Relaxed structures from a DFT study of C on Si's site next to interstitial N in Si (Fd-3m)

They can include metastable forms and reference structures, such as a clean host or a free molecule. Learned potentials proposed many of the starting structures, and made any amorphous part.

A periodic cell (CNSi255, charge +1), relaxed in HSE06:
257
Lattice="-10.8781 10.8781 10.8781 10.8781 -10.8781 10.8781 10.8781 10.8781 -10.8781" pbc="T T T"
Si 6.8 9.519 -6.799
Si 12.233 9.514 -6.8
Si 10.881 5.45 -5.433
Si 8.152 8.153 -5.436
Si 5.452 10.881 -5.43
Si 10.878 10.868 -5.435
Si 9.524 4.092 -4.071
Si 6.792 6.785 -4.081
Si 12.238 6.812 -4.067
Si 9.514 9.514 -4.071
Si 6.822 12.236 -4.06
Si 4.091 14.964 -4.086
Si 14.943 4.112 -4.048
Si 16.303 2.733 -2.711
Si 10.881 2.766 -2.679
Si 8.161 5.442 -2.711
Si 13.592 5.489 -2.667
Si 5.422 8.149 -2.736
Si 10.877 8.165 -2.706
Si 8.186 10.875 -2.683
Si 5.446 13.6 -2.718
Si 9.512 1.373 -1.364
Si 6.792 4.076 -1.369
Si 4.065 6.767 -1.393
Si 6.769 9.522 -1.376
Si 4.064 12.246 -1.376
Si 14.946 1.376 -1.348
Si 12.228 4.152 -1.29
Si 9.514 6.814 -1.343
Si 10.873 0.008 0.001
Si 16.305 0.007 0.005
Si 2.714 2.702 -0.026
Si 8.161 2.735 -0.001
Si 13.592 2.745 0.017
Si 5.425 5.43 -0.013
Si 2.712 8.138 -0.025
Si 8.114 8.159 -0.022
Si 0.01 10.881 -0.01
Si 5.408 10.88 -0.016
Si 2.714 13.623 -0.025
Si 8.163 13.586 0.011
Si 10.88 5.548 0.102
Si 1.357 1.355 1.348
Si 4.068 4.068 1.343
Si 1.356 6.771 1.329
Si 4.058 9.512 1.346
Si 9.436 9.552 1.322
Si 1.362 12.253 1.345
Si 6.745 12.256 1.341
Si 9.527 -1.357 1.369
Si 14.952 -1.359 1.367
Si 6.797 1.366 1.352
Si 12.235 1.371 1.364
Si 17.675 1.367 1.353
Si 9.516 4.104 1.373
Si 14.948 4.111 1.373
Si 6.772 6.8 1.353
Si -1.342 9.518 1.353
Si -1.346 14.969 1.353
Si 4.064 14.974 1.351
Si 1.358 17.69 1.352
Si 12.217 6.981 1.533
Si 10.878 -2.724 2.729
Si 16.319 -2.72 2.719
Si 2.717 -0.008 2.713
Si 8.155 0.004 2.716
Si 13.595 0.006 2.727
Si 19.034 0.003 2.716
Si -0.005 2.718 2.711
Si 5.427 2.714 2.712
Si 10.877 2.734 2.722
Si 16.317 2.734 2.72
Si 2.711 5.427 2.708
Si 8.127 5.441 2.716
Si 13.596 5.486 2.747
Si 0.011 8.146 2.707
Si 5.412 8.157 2.713
Si -2.692 10.883 2.714
Si 2.711 10.884 2.714
Si 8.086 10.902 2.695
Si 0.01 13.608 2.716
Si 5.408 13.614 2.718
Si 2.713 16.332 2.717
Si -0.01 19.037 2.716
Si 10.676 8.35 2.878
N 11.318 9.654 3.944
Si 9.435 12.276 4.046
Si 4.074 -4.068 4.079
Si 6.8 -1.36 4.079
Si 12.233 -1.358 4.083
Si -1.351 1.35 4.077
Si 4.074 1.352 4.078
Si 9.515 1.368 4.075
Si 14.968 1.365 4.082
Si -4.045 4.063 4.074
Si 1.358 4.068 4.076
Si 6.777 4.077 4.081
Si 12.242 4.095 4.081
Si -1.343 6.791 4.077
Si 4.06 6.793 4.075
Si 9.449 6.791 4.121
Si -4.037 9.517 4.08
Si 1.359 9.516 4.081
Si 6.762 9.522 4.075
Si -1.342 12.244 4.08
Si 4.058 12.252 4.085
Si 1.36 14.971 4.082
Si 6.769 14.973 4.076
Si -1.368 17.672 4.08
Si 10.676 10.72 5.248
Si 5.422 -5.422 5.449
Si 2.719 -2.711 5.444
Si 8.152 -2.723 5.444
Si 13.597 -2.724 5.43
Si 5.441 0 5.439
Si 10.868 0.004 5.439
Si -2.697 2.706 5.446
Si 2.71 2.704 5.441
Si 8.159 2.73 5.434
Si 13.605 2.728 5.434
Si 0.008 5.426 5.446
Si 5.405 5.425 5.439
Si 10.879 5.46 5.428
Si 2.709 8.147 5.45
Si -2.688 8.154 5.443
Si 5.412 10.884 5.44
Si -2.702 13.605 5.437
Si 8.113 13.62 5.439
Si -5.378 5.412 5.454
Si 8.071 8.135 5.462
Si 0.011 10.891 5.452
Si 2.712 13.622 5.459
Si 12.248 6.876 6.721
Si 6.792 -4.078 6.812
Si 12.238 -4.092 6.785
Si 4.083 -1.357 6.806
Si 9.51 -1.361 6.804
Si 14.952 -1.36 6.787
Si 1.359 1.345 6.808
Si 6.803 1.364 6.796
Si 12.236 1.367 6.786
Si -1.342 4.063 6.813
Si 4.061 4.065 6.804
Si 9.52 4.096 6.794
Si -4.036 6.79 6.807
Si 1.361 6.776 6.822
Si 6.739 6.778 6.819
Si -6.684 9.54 6.833
Si -1.343 9.52 6.806
Si 4.06 9.523 6.805
Si 9.449 9.477 6.806
Si -4.087 12.247 6.761
Si 6.772 12.244 6.797
Si 1.356 12.268 6.826
Si 13.592 -5.491 8.108
Si 10.881 -2.726 8.147
Si 13.591 0.002 8.143
Si 10.883 2.732 8.143
Si 13.608 5.489 8.108
Si 10.879 8.17 8.138
Si -2.723 10.884 8.139
Si -5.44 13.587 8.14
Si 8.161 -5.448 8.156
Si 5.432 -2.712 8.182
Si 2.726 -0.003 8.173
Si 8.15 0.005 8.17
Si 0.011 2.699 8.183
Si 5.445 2.724 8.153
Si -2.694 5.427 8.171
Si 2.712 5.401 8.196
Si 8.151 5.445 8.152
Si -5.378 8.144 8.185
Si 0.008 8.152 8.171
Si 5.405 8.158 8.172
Si 2.711 10.89 8.171
Si 8.127 10.881 8.156
Si 12.228 -6.868 9.445
Si 6.792 -6.79 9.521
Si 9.524 -4.088 9.505
Si 1.36 -1.356 9.536
Si 6.79 -1.359 9.543
Si 12.238 -1.363 9.505
Si 4.095 1.364 9.518
Si 9.532 1.366 9.506
Si -4.067 4.075 9.522
Si 6.803 4.082 9.515
Si 12.241 4.116 9.481
Si -6.787 6.805 9.512
Si -1.342 6.784 9.535
Si 4.061 6.793 9.533
Si 9.52 6.804 9.502
Si -4.045 9.523 9.534
Si 1.358 9.521 9.529
Si 6.777 9.516 9.52
Si -6.808 12.224 9.486
Si 9.516 12.224 9.493
Si 4.066 -4.017 9.595
Si -1.31 1.346 9.584
Si 1.368 4.02 9.578
Si 10.881 -5.48 10.832
Si 8.161 -8.158 10.863
Si 5.438 -5.421 10.889
Si 8.176 -2.717 10.87
Si 5.447 0.036 10.904
Si 8.188 2.736 10.861
Si -5.432 5.437 10.875
Si 0.011 5.414 10.898
Si 5.445 5.444 10.874
Si 10.883 5.454 10.865
Si -8.152 8.163 10.869
Si -2.697 8.151 10.891
Si 2.71 8.157 10.893
Si 8.159 8.164 10.867
Si -5.439 10.878 10.863
Si 10.877 10.875 10.863
Si 2.718 -2.609 10.987
Si 0.08 -0.014 10.973
Si 2.746 2.646 10.952
Si 9.512 -6.795 12.224
Si 6.791 -4.041 12.228
Si 6.848 1.376 12.222
Si 4.095 4.079 12.233
Si -4.056 6.779 12.239
Si 6.803 6.801 12.234
Si -6.788 9.515 12.233
Si 9.515 9.522 12.23
Si -1.31 4.013 12.251
Si 1.359 6.789 12.252
Si 4.014 -1.149 12.372
Si 1.59 1.162 12.435
C 2.9 0.061 13.536
Si 8.155 -5.42 13.591
Si 5.437 -2.647 13.589
Si 0.08 2.625 13.612
Si 5.447 2.693 13.561
Si -2.692 5.402 13.6
Si 2.726 5.425 13.6
Si 8.15 5.428 13.592
Si -5.426 8.149 13.594
Si 2.123 -1.134 14.73
Si 4.013 1.225 14.747
Si 4.194 -4.115 14.936
Si 1.36 4.061 14.954
Si 6.79 4.054 14.956
Si -1.364 6.791 14.961
Si 4.083 6.791 14.954
Si 5.437 0.009 16.245
Si 2.718 2.611 16.207
Si 2.929 -2.708 16.304
Si -0.001 5.426 16.31
Si 5.432 5.416 16.309
Si 1.339 1.187 17.495
Si 4.066 4.003 17.614
Si -1.365 4.063 17.662
Si 0.002 2.618 18.928
Si 2.718 -0.027 18.989
Si 1.364 -1.361 20.38

A periodic cell (CNSi255, net moment 1 μB), relaxed in HSE06:
257
Lattice="-10.8781 10.8781 10.8781 10.8781 -10.8781 10.8781 10.8781 10.8781 -10.8781" pbc="T T T"
Si 6.8 9.518 -6.799
Si 12.236 9.514 -6.8
Si 10.88 5.45 -5.431
Si 8.151 8.152 -5.435
Si 5.453 10.882 -5.429
Si 10.879 10.866 -5.434
Si 9.521 4.089 -4.071
Si 6.789 6.783 -4.082
Si 12.237 6.812 -4.065
Si 9.514 9.512 -4.07
Si 6.824 12.236 -4.058
Si 4.093 14.968 -4.088
Si 14.942 4.114 -4.046
Si 16.303 2.733 -2.71
Si 10.882 2.766 -2.678
Si 8.16 5.441 -2.71
Si 13.593 5.491 -2.664
Si 5.424 8.149 -2.734
Si 10.876 8.165 -2.703
Si 8.189 10.876 -2.68
Si 5.446 13.602 -2.719
Si 9.51 1.373 -1.365
Si 6.789 4.073 -1.372
Si 4.064 6.767 -1.392
Si 6.773 9.519 -1.373
Si 4.065 12.246 -1.377
Si 14.945 1.376 -1.348
Si 12.226 4.152 -1.29
Si 9.513 6.811 -1.341
Si 10.872 0.009 0.001
Si 16.305 0.007 0.007
Si 2.714 2.701 -0.03
Si 8.158 2.734 -0.001
Si 13.593 2.745 0.017
Si 5.426 5.43 -0.013
Si 2.712 8.139 -0.024
Si 8.12 8.161 -0.016
Si 0.008 10.881 -0.01
Si 5.408 10.88 -0.017
Si 2.714 13.622 -0.025
Si 8.165 13.585 0.012
Si 10.884 5.548 0.105
Si 1.357 1.355 1.345
Si 6.792 1.364 1.349
Si 4.067 4.065 1.341
Si 1.354 6.774 1.332
Si 4.059 9.512 1.346
Si 9.445 9.545 1.335
Si 1.362 12.252 1.345
Si 6.746 12.255 1.341
Si 1.358 17.69 1.349
Si 9.531 -1.359 1.373
Si 14.951 -1.358 1.368
Si 12.235 1.372 1.365
Si 17.673 1.368 1.355
Si 9.514 4.105 1.371
Si 14.946 4.113 1.374
Si 6.774 6.799 1.353
Si -1.346 9.519 1.354
Si -1.347 14.969 1.352
Si 4.066 14.972 1.353
Si 12.204 6.982 1.537
Si 10.88 -2.726 2.732
Si 2.718 -0.007 2.711
Si 8.154 0.003 2.715
Si 13.596 0.007 2.728
Si 19.034 0.003 2.715
Si -0.006 2.718 2.709
Si 5.428 2.715 2.713
Si 10.877 2.736 2.723
Si 16.317 2.736 2.721
Si 2.711 5.426 2.707
Si 8.132 5.446 2.719
Si 13.594 5.49 2.743
Si 0.009 8.148 2.709
Si 5.414 8.157 2.714
Si -2.699 10.882 2.715
Si 2.711 10.884 2.715
Si 8.087 10.903 2.691
Si 0.007 13.607 2.716
Si 5.41 13.613 2.719
Si 2.712 16.332 2.716
Si -0.008 19.039 2.715
Si 10.71 8.365 2.892
N 11.326 9.652 3.957
Si 9.431 12.272 4.048
Si 4.074 -4.068 4.079
Si 6.799 -1.36 4.079
Si 12.236 -1.359 4.085
Si -1.348 1.347 4.077
Si 4.074 1.352 4.077
Si 9.514 1.368 4.073
Si 14.968 1.367 4.084
Si -4.041 4.061 4.078
Si 1.358 4.068 4.076
Si 6.78 4.079 4.08
Si 12.241 4.101 4.079
Si -1.346 6.792 4.079
Si 4.06 6.792 4.074
Si 9.456 6.805 4.113
Si -4.047 9.518 4.081
Si 1.358 9.517 4.082
Si 6.766 9.522 4.076
Si -1.346 12.243 4.079
Si 4.059 12.252 4.087
Si 1.359 14.971 4.082
Si 6.771 14.973 4.079
Si -1.366 17.675 4.079
Si 10.666 10.708 5.24
Si 5.422 -5.422 5.449
Si 2.719 -2.712 5.445
Si 8.151 -2.723 5.444
Si 13.598 -2.726 5.432
Si 5.44 0 5.44
Si 10.869 0.004 5.437
Si -2.694 2.703 5.446
Si 2.708 2.703 5.441
Si 8.16 2.732 5.434
Si 13.603 2.733 5.434
Si -5.377 5.413 5.446
Si 0.006 5.426 5.445
Si 5.404 5.423 5.439
Si 10.88 5.47 5.427
Si 2.709 8.147 5.449
Si -2.694 8.156 5.442
Si 5.415 10.884 5.44
Si -2.706 13.603 5.438
Si 8.117 13.62 5.441
Si 8.07 8.13 5.464
Si 0.008 10.891 5.452
Si 2.712 13.622 5.46
Si 12.264 6.886 6.709
Si 6.79 -4.077 6.814
Si 12.238 -4.094 6.786
Si 4.082 -1.356 6.809
Si 9.512 -1.36 6.802
Si 14.953 -1.361 6.789
Si 1.36 1.343 6.811
Si 6.805 1.365 6.796
Si 12.236 1.369 6.784
Si -1.34 4.06 6.815
Si 4.061 4.062 6.804
Si 9.524 4.1 6.79
Si -4.038 6.789 6.808
Si 1.361 6.776 6.821
Si 6.738 6.776 6.818
Si -6.688 9.508 6.83
Si -1.346 9.519 6.806
Si 4.061 9.522 6.804
Si 9.44 9.479 6.805
Si -4.098 12.239 6.754
Si 6.773 12.246 6.799
Si 1.354 12.268 6.826
Si 13.592 -5.493 8.11
Si 10.88 -2.727 8.147
Si 13.59 0.003 8.142
Si 10.884 2.735 8.143
Si 13.607 5.494 8.105
Si 10.88 8.169 8.127
Si -2.727 10.886 8.138
Si -5.445 13.585 8.135
Si 8.162 -5.449 8.155
Si 5.432 -2.711 8.185
Si 2.725 -0.003 8.178
Si 8.153 0.004 8.167
Si 0.012 2.698 8.186
Si 5.444 2.721 8.155
Si -2.695 5.426 8.169
Si 2.713 5.402 8.195
Si 8.151 5.444 8.152
Si -5.369 8.147 8.192
Si 0.006 8.152 8.171
Si 5.406 8.158 8.172
Si 2.711 10.889 8.17
Si 8.127 10.883 8.159
Si 12.223 -6.865 9.449
Si 6.792 -6.788 9.523
Si 9.522 -4.087 9.507
Si 1.359 -1.359 9.542
Si 6.792 -1.355 9.542
Si 12.237 -1.363 9.505
Si 4.1 1.361 9.523
Si 9.533 1.368 9.504
Si -4.065 4.074 9.523
Si 6.804 4.082 9.515
Si 12.245 4.118 9.48
Si -6.783 6.806 9.511
Si -1.341 6.782 9.536
Si 4.062 6.794 9.533
Si 9.523 6.806 9.497
Si -4.039 9.521 9.54
Si 1.358 9.521 9.529
Si 6.778 9.518 9.521
Si -6.818 12.217 9.473
Si 9.518 12.231 9.492
Si 4.062 -4.013 9.601
Si -1.305 1.342 9.59
Si 1.372 4.019 9.579
Si 10.882 -5.477 10.835
Si 8.16 -8.159 10.864
Si 5.438 -5.418 10.89
Si 8.174 -2.718 10.871
Si 5.442 0.021 10.909
Si 8.185 2.732 10.862
Si -5.432 5.437 10.876
Si 0.011 5.411 10.899
Si 5.445 5.443 10.875
Si 10.883 5.453 10.863
Si -8.153 8.164 10.863
Si -2.692 8.151 10.896
Si 2.709 8.156 10.893
Si 8.161 8.163 10.865
Si -5.443 10.878 10.857
Si 10.878 10.875 10.858
Si 2.714 -2.611 10.997
Si 0.085 -0.015 10.983
Si 2.748 2.644 10.954
Si 9.51 -6.792 12.225
Si 6.783 -4.034 12.234
Si 6.841 1.373 12.219
Si 4.101 4.076 12.236
Si -4.054 6.776 12.241
Si 6.805 6.802 12.233
Si -6.789 9.514 12.229
Si 9.517 9.523 12.228
Si -1.304 4.006 12.256
Si 1.36 6.786 12.253
Si 3.99 -1.136 12.383
Si 1.613 1.152 12.442
C 2.923 0.075 13.514
Si 8.152 -5.417 13.59
Si 5.42 -2.643 13.589
Si 0.087 2.613 13.613
Si 5.452 2.692 13.569
Si -2.689 5.398 13.601
Si 2.726 5.42 13.599
Si 8.153 5.431 13.593
Si -5.426 8.148 13.593
Si 5.441 8.157 13.597
Si 3.999 1.224 14.733
Si 4.184 -4.115 14.942
Si 2.141 -0.912 14.945
Si 1.359 4.059 14.956
Si 6.793 4.058 14.953
Si -1.363 6.789 14.964
Si 4.082 6.789 14.953
Si 5.417 0.003 16.243
Si 2.711 2.6 16.203
Si 2.926 -2.696 16.279
Si -0.003 5.422 16.312
Si 5.429 5.411 16.309
Si 1.324 1.162 17.465
Si 4.056 3.998 17.609
Si -1.36 4.059 17.67
Si 0.016 2.612 18.927
Si 2.716 -0.037 18.966
Si 1.364 -1.359 20.371

A periodic cell (CNSi255, charge -1), relaxed in HSE06:
257
Lattice="-10.8781 10.8781 10.8781 10.8781 -10.8781 10.8781 10.8781 10.8781 -10.8781" pbc="T T T"
Si 9.536 9.53 -9.495
Si 10.915 8.246 -8.084
Si 8.218 10.892 -8.097
Si 9.538 6.831 -6.796
Si 6.817 9.526 -6.79
Si 5.461 5.461 -5.436
Si 10.884 5.459 -5.435
Si 8.216 8.217 -5.426
Si 5.444 10.882 -5.438
Si 4.092 4.091 -4.08
Si 9.521 4.09 -4.08
Si 14.954 4.088 -4.077
Si 6.833 6.834 -4.078
Si 12.246 6.833 -4.088
Si 4.081 9.521 -4.078
Si 9.603 9.611 -4.079
Si 6.808 12.237 -4.079
Si 5.441 2.722 -2.717
Si 10.884 2.726 -2.727
Si 16.317 2.726 -2.718
Si 2.722 5.44 -2.717
Si 8.157 5.445 -2.713
Si 13.592 5.459 -2.726
Si 5.439 8.159 -2.716
Si 10.877 8.18 -2.719
Si 2.716 10.871 -2.712
Si 8.161 10.874 -2.712
Si 5.439 13.589 -2.725
Si 1.361 4.08 -1.358
Si 12.238 4.09 -1.364
Si 4.08 6.796 -1.353
Si 9.52 6.809 -1.362
Si 6.796 9.517 -1.357
Si 4.076 12.236 -1.358
Si 6.797 14.946 -1.362
Si 4.082 17.633 -1.399
Si 1.358 20.393 -1.359
Si 14.97 1.362 -1.348
Si 6.794 4.081 -1.35
Si 1.361 9.503 -1.343
Si 1.354 14.968 -1.35
Si 2.717 18.973 -0.058
Si 0.009 0.009 0.012
Si 16.339 0.005 0.022
Si 2.721 2.719 0.002
Si 8.165 2.711 -0.008
Si 13.599 2.728 -0.003
Si -0.002 5.436 0.007
Si 5.424 5.433 0.017
Si 10.871 5.445 0
Si 2.714 8.131 0.028
Si 8.153 8.155 0.005
Si 5.434 10.873 0.005
Si 10.87 10.874 -0.003
Si 2.716 13.599 0.001
Si -0.001 16.339 0.022
Si 5.44 16.302 -0.009
Si 6.813 1.34 1.345
Si 12.236 6.834 1.325
Si 14.964 -1.349 1.374
Si 1.385 1.354 1.371
Si 12.24 1.366 1.358
Si 17.713 1.361 1.395
Si -1.344 4.066 1.371
Si 4.07 4.068 1.385
Si 9.508 4.081 1.364
Si 14.96 4.091 1.351
Si 1.363 6.753 1.405
Si 6.792 6.795 1.366
Si 4.075 9.509 1.367
Si 9.515 9.517 1.362
Si 1.356 12.238 1.361
Si 6.801 12.235 1.357
Si 4.074 14.959 1.362
Si 1.354 17.715 1.394
Si 2.782 -0.103 2.584
Si 16.33 -2.712 2.725
Si 8.179 -0.018 2.708
Si 13.598 0.006 2.722
Si 0.02 2.719 2.748
Si 5.456 2.699 2.702
Si 10.875 2.722 2.717
Si 16.32 2.726 2.716
Si 8.14 5.433 2.734
Si 13.594 5.461 2.696
Si 5.427 8.144 2.731
Si -0.007 8.153 2.72
Si 10.873 8.159 2.719
Si 2.716 10.876 2.721
Si 8.153 10.873 2.723
Si -0.003 13.604 2.719
Si 5.44 13.599 2.718
Si -2.706 16.337 2.727
Si 2.718 16.327 2.722
Si 2.695 5.367 2.806
Si 4.243 1.099 3.916
Si 4.081 -4.068 4.077
Si 14.965 -4.073 4.081
Si 6.9 -1.462 4.054
Si 12.238 -1.365 4.074
Si 9.518 1.358 4.077
Si 14.961 1.362 4.076
Si 6.773 4.068 4.088
Si 12.237 4.091 4.065
Si -1.388 6.82 4.083
Si 4.063 6.78 4.094
Si 9.511 6.796 4.078
Si 1.356 9.515 4.079
Si 6.79 9.509 4.082
Si -1.372 12.24 4.066
Si 4.08 12.238 4.078
Si 9.515 12.236 4.081
Si -4.071 14.969 4.076
Si 1.357 14.966 4.081
Si 1.413 -1.215 4.155
Si -1.28 1.377 4.169
Si 1.296 4.038 4.218
N 3.102 1.395 5.066
Si 5.436 -5.429 5.439
Si 8.216 -2.784 5.441
Si 2.732 -2.683 5.426
Si 13.6 -2.717 5.44
Si 5.575 -0.105 5.375
Si 10.877 -0.004 5.438
Si -2.716 2.733 5.442
Si 8.156 2.719 5.437
Si 13.593 2.716 5.425
Si 10.875 5.44 5.436
Si 8.13 8.132 5.444
Si -2.739 8.174 5.435
Si 2.71 8.154 5.448
Si -0.005 10.882 5.43
Si 5.436 10.876 5.441
Si 10.87 10.871 5.442
Si -2.717 13.606 5.437
Si 2.721 13.603 5.436
Si 5.351 5.367 5.463
Si -0.054 5.474 5.457
Si 0.214 0.253 5.674
Si 2.31 2.579 5.848
Si 4.003 -1.215 6.744
Si 9.507 -6.789 6.803
Si 12.241 -4.08 6.8
Si 6.764 -4.042 6.804
Si 9.517 -1.363 6.8
Si 6.786 1.354 6.772
Si 12.236 1.359 6.801
Si -1.323 4.032 6.819
Si 9.516 4.08 6.797
Si 14.958 4.064 6.781
Si -4.063 6.777 6.794
Si 1.345 6.803 6.813
Si 6.753 6.753 6.794
Si 12.236 6.798 6.795
Si -6.794 9.513 6.798
Si -1.361 9.522 6.792
Si 4.078 9.515 6.802
Si 9.501 9.503 6.796
Si -4.078 12.244 6.796
Si 1.364 12.239 6.794
Si 6.796 12.238 6.801
Si 3.939 4.039 6.862
C 1.19 1.43 6.967
Si 2.484 0.253 7.943
Si 5.364 -2.632 8.12
Si 8.145 0.009 8.149
Si 0.08 2.555 8.077
Si 5.409 2.719 8.137
Si 13.594 5.413 8.132
Si -5.429 8.14 8.149
Si -2.714 10.881 8.149
Si 10.872 -8.154 8.161
Si 8.136 -5.417 8.159
Si 10.878 -2.72 8.163
Si 10.875 2.724 8.164
Si -2.697 5.407 8.163
Si 8.15 5.436 8.159
Si 2.7 5.475 8.212
Si -0.004 8.167 8.162
Si 5.437 8.153 8.164
Si 10.873 8.158 8.158
Si -8.158 10.874 8.159
Si 2.728 10.882 8.162
Si 8.157 10.877 8.161
Si 1.359 -1.267 9.433
Si 3.988 1.377 9.437
Si 9.52 -9.521 9.522
Si 6.798 -6.794 9.523
Si 9.513 -4.077 9.523
Si 4.076 -4.047 9.498
Si 6.774 -1.348 9.5
Si -1.356 1.355 9.513
Si 9.513 1.357 9.515
Si 1.338 4.032 9.481
Si 6.786 4.066 9.502
Si -1.358 6.792 9.516
Si 4.075 6.821 9.547
Si 9.513 6.801 9.522
Si -4.068 9.51 9.501
Si 1.366 9.522 9.519
Si 6.803 9.517 9.525
Si -6.797 12.236 9.518
Si -1.351 12.24 9.508
Si 2.705 -2.661 10.819
Si 5.377 0.014 10.818
Si 8.164 -8.155 10.885
Si 5.431 -5.419 10.863
Si 8.142 -2.708 10.866
Si 10.874 -0.001 10.878
Si -2.713 2.716 10.87
Si 2.716 2.733 10.874
Si 8.151 2.723 10.872
Si -0.006 5.407 10.855
Si 5.444 5.44 10.875
Si -2.715 8.152 10.873
Si 2.723 8.174 10.897
Si 8.17 8.17 10.893
Si -5.428 10.86 10.857
Si 0.009 10.881 10.872
Si -6.775 9.417 12.137
Si 6.798 -4.076 12.231
Si 4.07 -1.352 12.219
Si 9.511 -1.362 12.233
Si 1.359 1.359 12.227
Si 6.763 1.361 12.2
Si -1.358 4.068 12.238
Si 4.082 4.083 12.236
Si 9.513 4.085 12.238
Si -4.067 6.775 12.225
Si 1.364 6.777 12.221
Si 6.804 6.802 12.238
Si -1.343 9.51 12.225
Si 8.16 -5.438 13.591
Si 5.432 -2.712 13.583
Si 2.718 0.004 13.592
Si 8.136 0.005 13.574
Si 0.005 2.711 13.597
Si 5.442 2.726 13.594
Si -2.711 5.424 13.596
Si 2.727 5.439 13.599
Si -5.418 8.131 13.576
Si 0.009 8.14 13.587
Si 4.077 -4.073 14.949
Si 6.784 -1.349 14.949
Si 6.8 -6.795 14.954
Si 1.357 -1.357 14.954
Si 4.082 1.362 14.953
Si -4.082 4.081 14.961
Si 1.377 4.063 14.956
Si -1.32 6.755 14.953
Si 5.437 -5.439 16.309
Si 2.718 -2.717 16.314
Si 5.436 0.006 16.316
Si -2.722 2.721 16.319
Si 2.733 2.716 16.321
Si 0.026 5.413 16.32
Si 1.357 1.359 17.678
